Relaxed surfaces of ScPt2 (I41/amd)

Miller indices refer to the conventional cell with roughly a = 4.0 Å, c = 25.0 Å. A slab's termination, or an adsorbate's site, needn't be the most stable one. Unless it was free, the lattice is the bulk crystal's, which may come from another functional.

A (001) slab (8 Pt and 4 Sc atoms), relaxed in RPBE:
12
Lattice="4.0192 0 0 0 4.0192 0 0 0 25.4469" pbc="T T F"
Sc 2.01 1.005 7.546
Pt 0 3.014 7.59
Pt 0 1.005 9.569
Pt 2.01 3.014 9.581
Sc 2.01 1.005 11.499
Pt 0 3.014 11.681
Pt 2.01 3.014 13.766
Sc 0 1.005 13.948
Pt 2.01 1.005 15.878
Pt 0 3.014 15.866
Sc 0 1.005 17.901
Pt 2.01 3.014 17.857

A (001) slab with H added as an adsorbate (1 H, 16 Pt and 8 Sc atoms), relaxed in RPBE with the first 16 atoms held:
25
Lattice="4.0192 4.0192 0 -4.0192 4.0192 0 0 0 25.4469" pbc="T T F"
Pt 0 3.014 6.34
Sc -2.01 5.024 6.296
Sc 2.01 5.024 6.296
Pt 0 7.034 6.34
Pt 0 1.005 8.319
Pt -2.01 3.014 8.331
Pt 2.01 3.014 8.331
Pt 0 5.024 8.319
Sc -2.01 5.024 10.249
Sc 2.01 5.024 10.249
Pt 0 3.014 10.431
Pt 0 7.034 10.431
Pt -2.01 3.014 12.516
Pt 2.01 3.014 12.516
Sc 0 1.005 12.698
Sc 0 5.024 12.698
Pt -0.014 3.015 14.61
Pt -2.009 5.009 14.634
Pt 2.01 5.04 14.632
Pt 0.014 7.034 14.609
Pt 2.01 3.016 16.54
Sc -0.001 1.002 16.679
Pt -2.004 3.019 16.701
Sc 0.004 5.029 16.68
H -2.055 2.975 18.3

A (001) slab with H added as an adsorbate (1 H, 16 Pt and 8 Sc atoms), relaxed in RPBE with the first 16 atoms held:
25
Lattice="4.0192 4.0192 0 -4.0192 4.0192 0 0 0 25.4469" pbc="T T F"
Pt 0 3.014 6.34
Sc -2.01 5.024 6.296
Sc 2.01 5.024 6.296
Pt 0 7.034 6.34
Pt 0 1.005 8.319
Pt -2.01 3.014 8.331
Pt 2.01 3.014 8.331
Pt 0 5.024 8.319
Sc -2.01 5.024 10.249
Sc 2.01 5.024 10.249
Pt 0 3.014 10.431
Pt 0 7.034 10.431
Pt -2.01 3.014 12.516
Pt 2.01 3.014 12.516
Sc 0 1.005 12.698
Sc 0 5.024 12.698
Pt 0 7.033 14.546
Pt -2.011 5.024 14.632
Pt 2.011 5.024 14.632
Pt 0 3.016 14.685
Pt -2.166 3.015 16.639
Pt 2.166 3.015 16.639
Sc 0 1.117 16.669
Sc 0 4.914 16.668
H 0 7.035 17.411

A (001) slab with CO added as an adsorbate (1 C, 1 O, 16 Pt and 8 Sc atoms), relaxed in RPBE with the first 16 atoms held:
26
Lattice="4.0192 4.0192 0 -4.0192 4.0192 0 0 0 25.4469" pbc="T T F"
Pt 0 3.014 6.34
Sc -2.01 5.024 6.296
Sc 2.01 5.024 6.296
Pt 0 7.034 6.34
Pt 0 1.005 8.319
Pt -2.01 3.014 8.331
Pt 2.01 3.014 8.331
Pt 0 5.024 8.319
Sc -2.01 5.024 10.249
Sc 2.01 5.024 10.249
Pt 0 3.014 10.431
Pt 0 7.034 10.431
Pt -2.01 3.014 12.516
Pt 2.01 3.014 12.516
Sc 0 1.005 12.698
Sc 0 5.024 12.698
Pt 0.015 3.015 14.633
Pt -2.01 5.038 14.65
Pt -0.016 7.034 14.635
Pt 2.009 5.01 14.65
Sc 0 1.003 16.639
Pt -2.008 3.015 16.576
Sc -0.003 5.025 16.639
Pt 2.007 3.016 16.705
C 1.993 3.015 18.571
O 1.984 3.014 19.74

A (116) slab (40 Pt and 20 Sc atoms), relaxed in r2SCAN:
60
Lattice="5.6044 0 0 0 15.0266 0 0 0 24.3723" pbc="T T F"
Sc 3.486 0.574 7.39
Sc 2.118 8.088 7.39
Pt 0.761 0.742 7.586
Pt 2.309 3.157 7.643
Sc 5.093 3.413 7.603
Pt 0.708 5.842 7.601
Pt 3.555 5.77 7.559
Pt 4.844 8.255 7.586
Pt 3.295 10.67 7.643
Sc 0.511 10.927 7.603
Pt 2.049 13.284 7.559
Pt 4.896 13.355 7.601
Sc 4.902 6.563 9.731
Sc 0.703 14.076 9.731
Pt 4.872 1.723 9.827
Pt 0.732 9.236 9.827
Sc 2.087 1.844 9.933
Pt 0.709 4.195 9.888
Pt 3.517 4.235 9.891
Pt 2.103 6.751 9.885
Sc 3.518 9.357 9.933
Pt 2.087 11.748 9.891
Pt 4.896 11.708 9.888
Pt 3.502 14.264 9.885
Sc 2.109 5.009 12.128
Sc 3.496 12.523 12.128
Pt 2.093 0.133 12.18
Sc 4.911 0.286 12.244
Pt 3.492 2.636 12.169
Pt 0.69 2.66 12.204
Pt 4.895 5.162 12.192
Pt 3.511 7.647 12.18
Sc 0.693 7.799 12.244
Pt 2.112 10.149 12.169
Pt 4.914 10.173 12.204
Pt 0.709 12.675 12.192
Sc 4.889 3.451 14.439
Sc 0.715 10.965 14.439
Pt 0.715 1.06 14.482
Pt 3.511 1.1 14.484
Pt 2.07 3.573 14.546
Pt 0.7 6.058 14.487
Pt 2.093 8.614 14.484
Pt 4.89 8.574 14.482
Pt 3.534 11.086 14.546
Pt 4.905 13.571 14.487
Sc 3.505 6.246 14.641
Sc 2.099 13.759 14.641
Pt 5.111 2.139 16.729
Pt 0.493 9.652 16.729
Sc 2.291 1.882 16.769
Pt 3.563 4.554 16.786
Pt 2.094 6.967 16.771
Pt 4.852 7.038 16.813
Sc 3.313 9.395 16.769
Pt 2.041 12.067 16.786
Pt 3.51 14.48 16.771
Pt 0.753 14.552 16.813
Sc 0.684 4.721 16.982
Sc 4.92 12.234 16.982

A (114) slab (40 Pt and 20 Sc atoms), relaxed in r2SCAN:
60
Lattice="5.6044 0 0 2.8022 13.6578 0 0 0 27.3844" pbc="T T F"
Sc 7.471 9.337 7.581
Pt 4.618 9.475 7.801
Pt 3.482 7.04 8.009
Pt 6.283 7.082 8.036
Sc 5.059 4.752 8.444
Pt 2.302 4.512 8.502
Sc 3.524 1.967 8.679
Pt 0.775 2.16 8.852
Pt 4.933 13.409 9.181
Pt 7.756 13.447 9.209
Pt 6.362 10.97 9.505
Sc 3.532 11.11 9.628
Sc 4.842 8.198 10.031
Pt 2.031 8.42 10.145
Pt 3.494 5.934 10.568
Pt 6.29 5.897 10.57
Pt 4.878 3.471 10.927
Sc 2.089 3.603 11.001
Sc 0.716 0.828 11.233
Pt 3.521 1.042 11.355
Pt 4.928 12.217 11.762
Pt 7.712 12.181 11.754
Pt 3.525 9.737 12.136
Sc 6.326 9.907 12.171
Sc 2.066 7.086 12.617
Pt 4.854 7.242 12.699
Pt 3.485 4.762 13.087
Pt 6.288 4.793 13.116
Pt 2.105 2.295 13.498
Sc 4.908 2.456 13.537
Sc 6.301 13.361 13.847
Pt 3.499 13.522 13.887
Pt 4.921 11.024 14.268
Pt 7.723 11.055 14.297
Pt 6.355 8.576 14.685
Sc 3.538 8.731 14.768
Sc 4.883 5.91 15.214
Pt 2.079 6.08 15.248
Pt 3.496 3.636 15.63
Pt 6.281 3.6 15.622
Pt 4.886 1.117 16.029
Sc 2.086 1.331 16.151
Sc 3.515 12.215 16.383
Pt 6.33 12.346 16.458
Pt 2.111 9.883 16.816
Pt 4.919 9.921 16.814
Pt 3.573 7.397 17.239
Sc 6.367 7.62 17.353
Sc 2.073 4.707 17.756
Pt 4.847 4.847 17.879
Pt 0.672 2.408 18.204
Pt 3.453 2.37 18.176
Pt 2.027 -0.001 18.532
Sc 4.883 0.192 18.705
Sc 6.15 11.065 18.941
Pt 3.302 11.305 18.883
Pt 4.926 8.735 19.349
Pt 2.122 8.777 19.375
Pt 6.59 6.342 19.583
Sc 3.738 6.48 19.803

A (001) slab (8 Pt and 4 Sc atoms), relaxed in r2SCAN:
12
Lattice="3.9629 0 0 0 3.9629 0 0 0 25.2991" pbc="T T F"
Sc 1.981 0.991 7.519
Pt 0 2.972 7.595
Pt 0 0.991 9.539
Pt 1.981 2.972 9.554
Sc 1.981 0.991 11.443
Pt 0 2.972 11.622
Pt 1.981 2.972 13.677
Sc 0 0.991 13.856
Pt 0 2.972 15.745
Pt 1.981 0.991 15.76
Pt 1.981 2.972 17.704
Sc 0 0.991 17.78

A (118) slab (40 Pt and 20 Sc atoms), relaxed in r2SCAN:
60
Lattice="5.6044 0 0 2.8022 16.756 0 0 0 24.9807" pbc="T T F"
Sc 0.666 2.237 7.633
Pt 3.437 2.419 7.602
Pt 2.036 4.761 7.84
Pt 4.926 4.756 7.877
Sc 3.504 7.01 8.006
Pt 6.343 7.148 8.229
Pt 2.297 9.504 8.612
Sc 5.086 9.765 8.591
Pt 3.551 12.086 8.88
Pt 6.306 12.152 8.935
Sc 7.722 14.396 8.983
Pt 4.835 14.513 9.249
Sc 3.311 0.424 9.433
Pt 0.505 0.19 9.505
Pt 4.882 2.728 9.907
Pt 2.062 2.797 9.93
Sc 6.283 5.131 10.107
Pt 3.492 5.309 10.28
Pt 4.855 7.785 10.565
Sc 2.082 7.873 10.711
Pt 3.505 10.243 10.982
Pt 6.296 10.198 10.976
Sc 4.903 12.547 11.169
Pt 7.715 12.737 11.287
Pt 6.355 15.211 11.537
Sc 3.518 15.296 11.691
Pt 2.116 0.883 11.91
Pt 4.896 0.906 11.958
Sc 3.509 3.248 12.239
Pt 0.715 3.382 12.308
Pt 2.088 5.876 12.673
Sc 4.897 6.011 12.742
Pt 3.511 8.352 13.023
Pt 6.291 8.375 13.071
Sc 2.087 10.718 13.29
Pt 4.853 10.803 13.444
Pt 3.494 13.277 13.694
Sc 6.305 13.467 13.812
Pt 4.912 15.816 14.005
Pt 7.704 15.771 13.998
Sc 0.721 1.385 14.27
Pt 3.551 1.473 14.416
Pt 4.914 3.949 14.701
Sc 2.123 4.127 14.874
Pt 3.525 6.53 15.074
Pt 6.345 6.461 15.051
Sc 5.096 8.834 15.548
Pt 2.298 9.068 15.476
Pt 6.374 11.501 15.732
Sc 3.487 11.618 15.998
Pt 4.902 13.862 16.046
Pt 7.658 13.928 16.101
Sc 6.122 16.249 16.39
Pt 3.307 16.51 16.368
Pt 2.064 2.11 16.752
Sc 4.902 2.248 16.975
Pt 0.767 4.497 17.141
Pt 3.48 4.502 17.104
Sc 2.136 7.021 17.348
Pt 4.97 6.839 17.379
